Relaxed structures from a DFT study of a free-standing 1.07 nm thick (0001) film of Ru (P63/mmc); 5 atomic layers, with 7.9 H atoms/nm² adsorbed in an ordered layer on the top face

They can include metastable forms, forms that only their symmetry keeps from distorting, and reference structures, such as a clean host or a free molecule. Many lattices were held, and may come from another functional.

A film (1 H and 10 Ru atoms), relaxed in PBEsol:
11
Lattice="4.063 2.3458 0 -1.3543 2.3458 0 0 0 23.5" pbc="T T F"
Ru 1.368 0.791 7.566
Ru 2.713 3.129 7.57
Ru 0.009 1.569 9.596
Ru 1.363 3.914 9.6
Ru 0.011 3.133 11.738
Ru 2.719 3.133 11.741
Ru 0.01 1.569 13.865
Ru 1.37 3.917 13.867
Ru 1.354 0.781 15.912
Ru 2.718 3.131 15.905
H 1.316 0.761 17.542

A film (1 H and 10 Ru atoms), relaxed in PBEsol:
11
Lattice="4.063 2.3458 0 -1.3543 2.3458 0 0 0 23.5" pbc="T T F"
Ru 0.063 3.164 7.606
Ru 2.777 3.167 7.6
Ru 0.063 1.6 9.638
Ru 1.423 3.949 9.633
Ru 0.065 3.165 11.773
Ru 2.778 3.167 11.767
Ru 0.07 1.604 13.906
Ru 1.424 3.949 13.877
Ru 0.082 3.175 15.948
Ru 2.77 3.162 15.963
H -1.303 2.375 17.001

A film (1 H and 10 Ru atoms), relaxed in r2SCAN:
11
Lattice="4.063 2.3458 0 -1.3543 2.3458 0 0 0 23.5" pbc="T T F"
Ru 0.064 3.164 7.563
Ru 2.774 3.165 7.557
Ru 0.063 1.6 9.615
Ru 1.421 3.947 9.61
Ru 0.068 3.167 11.77
Ru 2.778 3.167 11.761
Ru 0.07 1.604 13.921
Ru 1.425 3.95 13.895
Ru 0.09 3.179 15.983
Ru 2.764 3.159 16.002
H -1.306 2.373 17.034

A film (1 H and 10 Ru atoms), relaxed in PBEsol:
11
Lattice="4.063 2.3458 0 -1.3543 2.3458 0 0 0 23.5" pbc="T T F"
Ru 0.006 3.131 7.526
Ru 2.72 3.134 7.529
Ru 0.008 1.568 9.563
Ru 1.363 3.914 9.566
Ru 0.005 3.13 11.695
Ru 2.719 3.133 11.702
Ru 0.007 1.567 13.811
Ru 1.356 3.91 13.817
Ru -0.036 3.106 15.873
Ru 2.744 3.147 15.906
H 1.353 3.908 16.896

A film (1 H and 10 Ru atoms), relaxed in r2SCAN:
11
Lattice="4.063 2.3458 0 -1.3543 2.3458 0 0 0 23.5" pbc="T T F"
Ru 0.005 3.13 7.485
Ru 2.716 3.131 7.486
Ru 0.003 1.565 9.542
Ru 1.36 3.912 9.541
Ru 0.006 3.131 11.692
Ru 2.718 3.133 11.7
Ru 0.006 1.567 13.827
Ru 1.358 3.911 13.831
Ru -0.033 3.108 15.904
Ru 2.747 3.149 15.944
H 1.357 3.91 16.932
